Relaxed structures: Fm-3m TiC(100) on P21/c LaTaO4(001)

9 cells of TiC(100) on 2 of LaTaO4(001), with [011] along [1-10]; the film is strained by +3.2% and −2.5% in the plane and +0.0% along its normal. The learned potential PET-MAD placed the film on the substrate, for up to three pairs of terminations. DFT then relaxed up to 6 Å on each side of the interface, with the rest of the substrate held and the rest of the film rigid, and the same atoms of each slab alone.

The interface (54 C, 20 La, 80 O, 20 Ta and 54 Ti atoms), relaxed in r2SCAN+rVV10:
228
Lattice="5.5612 7.6174 0 -5.5612 7.6174 0 0 0 44.8" pbc="T T F"
O -0.887 6.213 6.819
O -0.887 13.83 6.819
La 1.226 5.047 7.197
La 1.226 12.664 7.197
O -2.904 10.376 7.38
O 2.657 10.376 7.38
O 0.158 3.07 7.679
O 0.158 10.687 7.679
O -3.309 7.516 7.756
O 2.252 7.516 7.756
Ta -4.165 9.219 8.113
Ta 1.396 9.219 8.113
Ta -1.442 6.748 8.495
Ta 4.119 6.748 8.495
O -0.425 0.768 8.62
O -0.425 8.386 8.62
O -2.749 5.225 8.885
O 2.813 5.225 8.885
O -0.045 5.518 9.14
O -0.045 13.135 9.14
La -1.473 3.267 9.37
La -1.473 10.884 9.37
O -3.572 9.489 9.851
O 1.989 9.489 9.851
O -1.823 7.113 10.635
O 3.739 7.113 10.635
La -4.018 5.932 10.937
La 1.544 5.932 10.937
O 0.052 3.439 11.224
O 0.052 11.057 11.224
O 2.677 3.899 11.489
O 2.677 11.516 11.489
Ta 1.48 2.319 11.804
O -5.053 8.255 11.819
O 0.508 8.255 11.819
Ta 1.48 9.936 11.804
O -2.31 9.197 12.427
O 3.252 9.197 12.427
Ta -1.301 7.521 12.497
Ta 4.26 7.521 12.497
O -0.092 5.933 12.741
O -0.092 13.55 12.741
O -2.725 6.33 12.98
O 2.836 6.33 12.98
La -1.271 3.959 13.292
La -1.271 11.577 13.292
O 0.921 2.684 13.629
O 0.921 10.301 13.629
O -0.921 7.916 14.423
O 4.64 7.916 14.423
La -4.29 6.64 14.76
La 1.271 6.64 14.76
O -2.836 4.269 15.072
O 2.725 4.269 15.072
O 0.092 4.666 15.311
O 0.092 12.284 15.311
Ta 1.301 3.078 15.555
O -3.252 9.02 15.625
O 2.31 9.02 15.625
Ta 1.301 10.696 15.555
O -0.471 2.352 16.249
O -0.471 9.969 16.249
Ta -1.479 8.294 16.319
Ta 4.082 8.294 16.319
O -2.689 6.706 16.563
O 2.873 6.706 16.563
O -0.055 7.103 16.802
O -0.056 14.72 16.802
La -1.509 4.732 17.114
La -1.509 12.349 17.114
O 1.86 3.456 17.452
O 1.86 11.074 17.452
O -1.86 8.688 18.245
O 3.701 8.688 18.245
La -4.052 7.413 18.583
La 1.509 7.413 18.583
O 0.055 5.042 18.894
O 0.055 12.659 18.894
O -2.873 5.439 19.134
O 2.689 5.439 19.134
O 0.471 2.175 19.447
Ta 1.479 3.851 19.377
O 0.471 9.793 19.447
Ta 1.479 11.468 19.377
O -2.282 3.131 20.035
O -2.261 10.753 20.016
Ta -1.319 9.055 20.092
Ta 4.27 9.055 20.088
O -0.137 7.451 20.371
O 5.464 7.511 20.384
O 2.84 7.911 20.62
O -2.774 7.966 20.636
La -1.244 5.398 20.94
La -1.274 13.088 20.898
O 0.965 4.204 21.249
O 0.99 11.821 21.319
O -0.886 9.479 22.048
O -0.884 1.964 22.052
La 1.266 8.026 22.42
La -4.243 8.198 22.524
O 2.704 5.863 22.656
O -2.89 6.008 22.695
O -0.015 13.838 22.777
O 0.079 6.072 22.931
O -3.153 10.546 23.159
Ta 1.405 4.571 23.338
Ta 1.271 12.38 23.318
O 2.537 11.001 23.639
Ta -1.373 2.199 23.855
Ta -1.357 9.771 23.855
O -0.303 3.834 24.138
O 2.902 8.411 24.07
O -0.452 11.464 24.113
O -0.072 8.502 24.319
O -0.088 0.973 24.434
La -1.564 6.375 24.605
La 4.106 6.408 24.567
O -2.612 8.46 24.581
O 2.112 5.06 25.041
O -4.157 5.696 25.008
Ti 2.375 5.122 27.131
Ti -4.344 5.968 27.059
C -0.972 13.203 27.127
C -1.577 2.188 27.163
C 0.23 4.733 27.227
C -2.161 6.408 27.177
C 2.134 7.272 27.222
C -4.679 8.107 27.227
Ti -2.51 8.559 27.209
C -0.341 8.971 27.209
C -2.822 10.63 27.17
C 1.512 11.457 27.23
Ti 0.56 2.585 27.28
Ti 1.818 9.38 27.29
Ti -0.65 11.074 27.281
Ti -1.872 4.28 27.358
Ti -0.016 6.862 27.393
Ti 4.301 7.715 27.386
C -2.512 8.529 29.348
C -0.661 11.085 29.348
Ti -1.582 2.191 29.43
C 0.586 2.611 29.361
C -1.896 4.3 29.384
Ti 0.291 4.719 29.406
C 2.43 5.141 29.364
C -4.354 5.992 29.358
Ti -2.225 6.425 29.392
C -0.029 6.849 29.395
Ti 2.132 7.255 29.404
C 4.291 7.684 29.387
Ti -4.649 8.095 29.376
Ti -0.355 8.968 29.408
C 1.822 9.382 29.377
Ti -2.821 10.661 29.366
Ti 1.503 11.513 29.381
Ti -0.962 13.181 29.377
C -1.579 2.188 31.529
Ti 0.586 2.605 31.54
C 0.271 4.729 31.535
Ti 2.44 5.149 31.53
Ti -4.365 5.994 31.527
C -2.198 6.418 31.529
C 2.128 7.264 31.538
C -4.669 8.114 31.533
Ti -2.51 8.542 31.531
C -0.347 8.965 31.527
Ti 1.813 9.385 31.534
C -2.817 10.649 31.526
Ti -0.656 11.077 31.543
C 1.503 11.498 31.536
C -0.962 13.19 31.52
Ti -1.886 4.31 31.551
Ti -0.041 6.84 31.553
Ti 4.294 7.686 31.553
Ti -1.58 2.189 33.694
C 0.58 2.611 33.702
C -1.891 4.304 33.702
Ti 0.273 4.729 33.694
C 2.434 5.15 33.702
C -4.363 5.997 33.702
Ti -2.198 6.421 33.694
C -0.037 6.843 33.702
Ti 2.127 7.268 33.694
C 4.288 7.689 33.702
Ti -4.67 8.114 33.694
C -2.509 8.536 33.702
Ti -0.344 8.96 33.694
C 1.816 9.382 33.702
Ti -2.816 10.653 33.694
C -0.655 11.075 33.702
Ti 1.509 11.499 33.694
Ti -0.962 13.192 33.694
Ti 0.582 2.611 35.835
Ti -1.89 4.304 35.835
Ti 2.436 5.151 35.835
Ti -4.362 5.997 35.835
Ti -0.036 6.843 35.835
Ti 4.289 7.69 35.835
Ti -2.508 8.536 35.835
Ti 1.818 9.383 35.835
Ti -0.654 11.075 35.835
C -1.58 2.188 35.852
C 0.274 4.727 35.852
C -2.198 6.42 35.852
C 2.127 7.266 35.852
C -4.67 8.113 35.852
C -0.344 8.959 35.852
C -2.816 10.652 35.852
C 1.509 11.498 35.852
C -0.962 13.191 35.852
Ti -1.581 2.187 37.921
Ti 0.273 4.726 37.921
Ti -2.199 6.419 37.921
Ti 2.126 7.265 37.921
Ti -4.671 8.112 37.921
Ti -0.345 8.958 37.921
Ti -2.817 10.651 37.921
Ti 1.508 11.497 37.921
Ti -0.963 13.19 37.921
C 0.582 2.612 38.02
C -1.89 4.305 38.02
C 2.436 5.151 38.02
C -4.361 5.997 38.02
C -0.036 6.844 38.02
C 4.29 7.69 38.02
C -2.507 8.537 38.02
C 1.818 9.383 38.02
C -0.654 11.076 38.02

The strained slab of Fm-3m TiC(100) alone (54 C and 54 Ti atoms), relaxed in r2SCAN+rVV10:
108
Lattice="5.5612 7.6174 0 -5.5612 7.6174 0 0 0 24" pbc="T T F"
C -1.589 2.206 6.582
C 0.265 4.745 6.582
C -2.207 6.438 6.582
C 2.118 7.285 6.582
C -4.679 8.131 6.582
C -0.353 8.977 6.582
C -2.825 10.67 6.582
C 1.5 11.517 6.582
C -0.971 13.209 6.582
Ti 0.574 2.63 6.679
Ti -1.898 4.322 6.679
Ti 2.428 5.169 6.679
Ti -4.369 6.015 6.679
Ti -0.044 6.861 6.679
Ti 4.282 7.708 6.679
Ti -2.515 8.554 6.679
Ti 1.81 9.401 6.679
Ti -0.662 11.093 6.679
Ti -1.589 2.206 8.78
C 0.574 2.629 8.752
C -1.898 4.322 8.752
Ti 0.265 4.745 8.78
C 2.428 5.168 8.752
C -4.369 6.015 8.752
Ti -2.207 6.438 8.78
C -0.044 6.861 8.752
Ti 2.119 7.285 8.78
C 4.281 7.708 8.752
Ti -4.678 8.131 8.78
C -2.516 8.554 8.752
Ti -0.353 8.977 8.78
C 1.81 9.4 8.752
Ti -2.825 10.67 8.78
C -0.662 11.093 8.752
Ti 1.501 11.516 8.78
Ti -0.971 13.209 8.78
C -1.589 2.206 10.912
Ti 0.574 2.629 10.926
Ti -1.898 4.322 10.926
C 0.265 4.745 10.912
Ti 2.428 5.168 10.926
Ti -4.369 6.015 10.926
C -2.207 6.438 10.912
Ti -0.044 6.861 10.926
C 2.119 7.284 10.912
Ti 4.282 7.707 10.926
C -4.678 8.13 10.912
Ti -2.515 8.554 10.926
C -0.353 8.977 10.912
Ti 1.81 9.4 10.926
C -2.824 10.67 10.912
Ti -0.662 11.093 10.926
C 1.501 11.516 10.912
C -0.971 13.209 10.912
Ti -1.587 2.206 13.076
C 0.573 2.628 13.084
C -1.898 4.321 13.084
Ti 0.266 4.745 13.076
C 2.427 5.167 13.084
C -4.37 6.013 13.084
Ti -2.205 6.438 13.076
C -0.045 6.86 13.084
Ti 2.12 7.285 13.076
C 4.281 7.706 13.084
Ti -4.677 8.131 13.076
C -2.516 8.553 13.084
Ti -0.352 8.977 13.076
C 1.809 9.399 13.084
Ti -2.823 10.67 13.076
C -0.662 11.092 13.084
Ti 1.502 11.516 13.076
Ti -0.969 13.209 13.076
C -1.587 2.205 15.234
Ti 0.575 2.628 15.218
Ti -1.897 4.321 15.218
C 0.267 4.744 15.234
Ti 2.428 5.168 15.218
Ti -4.369 6.014 15.218
C -2.205 6.437 15.234
Ti -0.043 6.86 15.218
C 2.12 7.283 15.234
Ti 4.282 7.707 15.218
C -4.677 8.13 15.234
Ti -2.515 8.553 15.218
C -0.351 8.976 15.234
Ti 1.811 9.399 15.218
C -2.823 10.669 15.234
Ti -0.661 11.092 15.218
C 1.502 11.515 15.234
C -0.969 13.208 15.234
Ti -1.588 2.204 17.303
Ti 0.265 4.743 17.303
Ti -2.206 6.436 17.303
Ti 2.119 7.282 17.303
Ti -4.678 8.129 17.303
Ti -0.352 8.975 17.303
Ti -2.824 10.668 17.303
Ti 1.501 11.514 17.303
Ti -0.97 13.207 17.303
C 0.575 2.629 17.403
C -1.897 4.322 17.403
C 2.429 5.168 17.403
C -4.368 6.014 17.403
C -0.043 6.861 17.403
C 4.282 7.707 17.403
C -2.515 8.553 17.403
C 1.811 9.4 17.403
C -0.661 11.093 17.403
